Relaxed structures: P4/nmm SrTiN2(001) on Fd-3m Si(100)

5 cells of SrTiN2(001) on 5 of Si(100), with [1-20] along [01-3]; the film is strained by −0.9% and −0.9% in the plane and +0.9% along its normal. The learned potential PET-MAD placed the film on the substrate, for up to three pairs of terminations. DFT then relaxed up to 6 Å on each side of the interface, with the rest of the substrate held and the rest of the film rigid, and the same atoms of each slab alone.

The interface (10 H, 60 N, 85 Si, 30 Sr and 30 Ti atoms), relaxed in r2SCAN+rVV10:
215
Lattice="3.8403 7.6806 0 -7.6806 3.8403 0 0 0 60.48" pbc="T T F"
H -1.918 1.659 7.108
H -5.758 5.5 7.108
H -1.918 5.5 7.108
H 1.923 5.5 7.108
H -1.918 9.34 7.108
H -5.766 3.691 8.258
H -1.926 3.691 8.258
H -5.766 7.531 8.258
H -1.926 7.531 8.258
H 1.915 7.531 8.258
Si -1.921 2.223 8.482
Si -5.761 6.063 8.482
Si -1.92 6.063 8.482
Si 1.92 6.063 8.482
Si -1.921 9.904 8.482
Si -0.001 1.895 9.773
Si -3.842 5.736 9.773
Si -0.001 5.736 9.773
Si -3.842 9.576 9.773
Si -0.001 9.576 9.773
Si -3.84 3.818 11.129
Si 0 3.818 11.129
Si -3.84 7.658 11.129
Si 0 7.658 11.129
Si -3.84 11.498 11.129
Si -5.761 3.842 12.485
Si -1.921 3.842 12.485
Si 1.92 3.842 12.485
Si -1.921 7.683 12.485
Si 1.92 7.683 12.485
Si -1.92 1.92 13.84
Si -5.76 5.76 13.84
Si -1.92 5.76 13.84
Si 1.92 5.76 13.84
Si -1.92 9.601 13.84
Si -3.84 1.92 15.198
Si 0 1.92 15.198
Si -3.84 5.76 15.198
Si 0 5.76 15.198
Si -3.84 9.601 15.198
Si 0 0 16.555
Si -3.84 3.84 16.555
Si 0 3.84 16.555
Si -3.84 7.681 16.555
Si 0 7.681 16.555
Si -5.76 3.84 17.913
Si -1.92 3.84 17.913
Si 1.92 3.84 17.913
Si -1.92 7.681 17.913
Si 1.92 7.681 17.913
Si -1.92 1.92 19.271
Si -5.76 5.76 19.271
Si -1.92 5.76 19.271
Si 1.92 5.76 19.271
Si -1.92 9.601 19.271
Si -3.84 1.92 20.629
Si 0 1.92 20.629
Si -3.84 5.76 20.629
Si 0 5.76 20.629
Si -3.84 9.601 20.629
Si 0 0 21.986
Si -3.84 3.84 21.986
Si 0 3.84 21.986
Si -3.84 7.681 21.986
Si 0 7.681 21.986
Si -5.76 3.84 23.344
Si -1.92 3.84 23.344
Si 1.92 3.84 23.344
Si -1.92 7.681 23.344
Si 1.92 7.681 23.344
Si -1.92 1.92 24.702
Si -5.76 5.76 24.702
Si -1.92 5.76 24.702
Si 1.92 5.76 24.702
Si -1.92 9.601 24.702
Si -3.845 5.849 26.042
Si 0 9.495 26.025
Si -3.857 9.665 26.045
Si -0.012 1.946 26.128
Si 0.017 5.7 26.076
Si -3.85 3.824 27.201
Si -3.896 7.793 27.443
Si 0.015 7.587 27.471
Si 3.758 7.691 27.481
Si 0.025 3.853 27.563
Si -5.721 3.746 28.599
Si -2.038 3.873 28.728
Si -1.952 7.712 28.744
Si 1.944 4.044 29.001
Si 1.915 7.468 29.001
Si -2.881 1.843 29.481
Si -4.959 5.736 29.465
Si -2.729 5.801 29.894
Si -1.344 9.617 29.928
Si 2.641 5.781 30.664
Sr -1.103 0.93 32.288
Sr -3.513 3.81 32.33
Sr -0.508 6.17 32.262
N 2.231 5.783 32.36
Sr -5.756 6.859 32.42
Sr -2.594 9.246 32.646
N -0.78 3.473 32.66
N -6.143 4.321 32.693
N -3.049 6.558 32.696
N 0.074 8.797 32.713
Ti 2.263 5.801 34.379
Ti -0.78 3.491 34.458
Ti -6.154 4.274 34.481
Ti -3.074 6.54 34.488
Ti 0.038 8.832 34.496
N -4.258 8.138 35.039
N -3.877 10.764 35.049
N -5.011 2.708 35.126
N 0.785 4.66 35.064
N 0.38 1.965 35.191
N -2.303 2.317 35.182
N -1.924 5.008 35.177
N -4.616 5.421 35.202
N 1.173 7.28 35.156
N -1.549 7.706 35.19
Ti -1.149 0.796 35.803
Ti -3.468 3.861 35.81
Ti -0.397 6.167 35.803
Ti -5.767 6.95 35.8
Ti -2.699 9.249 35.801
N -1.161 0.796 37.631
N -3.465 3.868 37.631
N -0.393 6.172 37.631
N -5.769 6.94 37.631
N -2.697 9.245 37.631
Sr -0.777 3.486 37.753
Sr -6.153 4.254 37.753
Sr 2.296 5.79 37.753
Sr -3.081 6.558 37.753
Sr -0.009 8.862 37.753
Sr -1.161 0.797 40.248
Sr -3.465 3.87 40.248
Sr -0.393 6.174 40.248
Sr -5.769 6.942 40.248
Sr -2.697 9.246 40.248
N -0.776 3.484 40.371
N -6.153 4.252 40.371
N 2.296 5.788 40.371
N -3.081 6.556 40.371
N -0.008 8.86 40.371
Ti -0.777 3.484 42.205
Ti -6.154 4.252 42.205
Ti 2.295 5.788 42.205
Ti -3.082 6.556 42.205
Ti -0.009 8.86 42.205
N 0.374 1.947 42.883
N -2.313 2.331 42.881
N -5.002 2.715 42.883
N 0.759 4.636 42.881
N -1.93 5.019 42.883
N -4.617 5.404 42.881
N 1.142 7.323 42.883
N -1.545 7.708 42.881
N -4.234 8.091 42.883
N -3.85 10.78 42.881
Ti -1.161 0.796 43.56
Ti -3.466 3.869 43.56
Ti -0.393 6.173 43.56
Ti -5.77 6.941 43.56
Ti -2.698 9.245 43.56
N -1.161 0.796 45.394
N -3.465 3.868 45.394
N -0.393 6.172 45.394
N -5.769 6.94 45.394
N -2.697 9.245 45.394
Sr -0.777 3.486 45.516
Sr -6.153 4.254 45.516
Sr 2.296 5.79 45.516
Sr -3.081 6.558 45.516
Sr -0.009 8.862 45.516
Sr -1.161 0.797 48.01
Sr -3.465 3.87 48.01
Sr -0.393 6.174 48.01
Sr -5.769 6.942 48.01
Sr -2.697 9.246 48.01
N -0.776 3.484 48.133
N -6.153 4.252 48.133
N 2.296 5.788 48.133
N -3.081 6.556 48.133
N -0.008 8.86 48.133
Ti -0.777 3.486 49.966
Ti -6.153 4.254 49.966
Ti 2.295 5.79 49.966
Ti -3.081 6.558 49.966
Ti -0.009 8.862 49.966
N 0.373 1.95 50.632
N -2.315 2.333 50.631
N -5.003 2.718 50.632
N 0.757 4.637 50.631
N -1.931 5.022 50.632
N -4.619 5.405 50.631
N 1.141 7.326 50.632
N -1.547 7.709 50.631
N -4.235 8.094 50.632
N -3.851 10.781 50.631
Ti -1.159 0.799 51.303
Ti -3.463 3.872 51.303
Ti -0.391 6.176 51.303
Ti -5.767 6.944 51.303
Ti -2.695 9.248 51.303
N -1.155 0.797 53.123
N -3.459 3.87 53.123
N -0.387 6.174 53.123
N -5.764 6.942 53.123
N -2.691 9.246 53.123
Sr -0.768 3.49 53.301
Sr -6.145 4.258 53.301
Sr 2.304 5.795 53.301
Sr -3.073 6.563 53.301
Sr 0 8.867 53.301

The strained slab of P4/nmm SrTiN2(001) alone (60 N, 30 Sr and 30 Ti atoms), relaxed in r2SCAN+rVV10:
120
Lattice="3.8403 7.6806 0 -7.6806 3.8403 0 0 0 34.56" pbc="T T F"
Sr -1.234 0.812 6.898
Sr -3.539 3.884 6.901
Sr -0.466 6.188 6.899
Sr -5.842 6.957 6.903
Sr -2.771 9.26 6.9
N -0.852 3.499 7.039
N -6.229 4.267 7.039
N 2.221 5.804 7.039
N -3.156 6.571 7.039
N -0.084 8.875 7.039
Ti -0.852 3.499 8.857
Ti -6.228 4.267 8.857
Ti 2.221 5.804 8.857
Ti -3.156 6.572 8.857
Ti -0.084 8.876 8.857
N 0.3 1.963 9.532
N -2.388 2.348 9.533
N -5.076 2.731 9.532
N 0.684 4.652 9.532
N -2.004 5.035 9.533
N -4.693 5.42 9.532
N 1.068 7.34 9.533
N -1.62 7.724 9.533
N -4.308 8.108 9.532
N -3.924 10.796 9.534
Ti -1.236 0.812 10.209
Ti -3.54 3.884 10.209
Ti -0.468 6.188 10.209
Ti -5.844 6.956 10.209
Ti -2.772 9.26 10.209
N -1.236 0.811 12.034
N -3.54 3.884 12.034
N -0.468 6.188 12.034
N -5.844 6.956 12.034
N -2.772 9.26 12.034
Sr -0.852 3.501 12.157
Sr -6.228 4.269 12.157
Sr 2.22 5.805 12.157
Sr -3.156 6.574 12.157
Sr -0.084 8.878 12.157
Sr -1.236 0.813 14.651
Sr -3.54 3.885 14.651
Sr -0.468 6.189 14.651
Sr -5.844 6.957 14.651
Sr -2.772 9.262 14.651
N -0.852 3.499 14.774
N -6.228 4.267 14.774
N 2.221 5.803 14.774
N -3.156 6.572 14.774
N -0.084 8.876 14.774
Ti -0.853 3.499 16.608
Ti -6.229 4.268 16.608
Ti 2.219 5.804 16.608
Ti -3.157 6.572 16.608
Ti -0.085 8.876 16.608
N 0.299 1.962 17.287
N -2.389 2.347 17.285
N -5.077 2.731 17.287
N 0.684 4.651 17.285
N -2.005 5.035 17.287
N -4.693 5.419 17.285
N 1.067 7.339 17.287
N -1.621 7.723 17.285
N -4.309 8.107 17.287
N -3.925 10.796 17.285
Ti -1.237 0.812 17.963
Ti -3.541 3.884 17.963
Ti -0.469 6.189 17.963
Ti -5.845 6.957 17.963
Ti -2.773 9.261 17.963
N -1.236 0.811 19.797
N -3.54 3.884 19.797
N -0.468 6.188 19.797
N -5.844 6.956 19.797
N -2.772 9.26 19.797
Sr -0.852 3.501 19.919
Sr -6.228 4.269 19.919
Sr 2.22 5.805 19.919
Sr -3.156 6.574 19.919
Sr -0.084 8.878 19.919
Sr -1.236 0.813 22.414
Sr -3.54 3.885 22.414
Sr -0.468 6.189 22.414
Sr -5.844 6.957 22.414
Sr -2.772 9.262 22.414
N -0.852 3.499 22.537
N -6.228 4.267 22.537
N 2.221 5.803 22.537
N -3.156 6.572 22.537
N -0.084 8.876 22.537
Ti -0.852 3.501 24.369
Ti -6.229 4.269 24.369
Ti 2.22 5.805 24.369
Ti -3.156 6.574 24.369
Ti -0.084 8.878 24.369
N 0.298 1.965 25.035
N -2.39 2.348 25.034
N -5.079 2.733 25.035
N 0.682 4.652 25.034
N -2.006 5.037 25.035
N -4.695 5.421 25.034
N 1.066 7.341 25.035
N -1.623 7.725 25.034
N -4.311 8.11 25.035
N -3.927 10.797 25.034
Ti -1.234 0.815 25.706
Ti -3.538 3.887 25.706
Ti -0.466 6.191 25.706
Ti -5.842 6.959 25.706
Ti -2.77 9.264 25.706
N -1.23 0.813 27.526
N -3.535 3.885 27.526
N -0.463 6.189 27.526
N -5.839 6.957 27.526
N -2.767 9.262 27.526
Sr -0.844 3.506 27.704
Sr -6.22 4.274 27.704
Sr 2.228 5.81 27.704
Sr -3.148 6.578 27.704
Sr -0.076 8.882 27.704
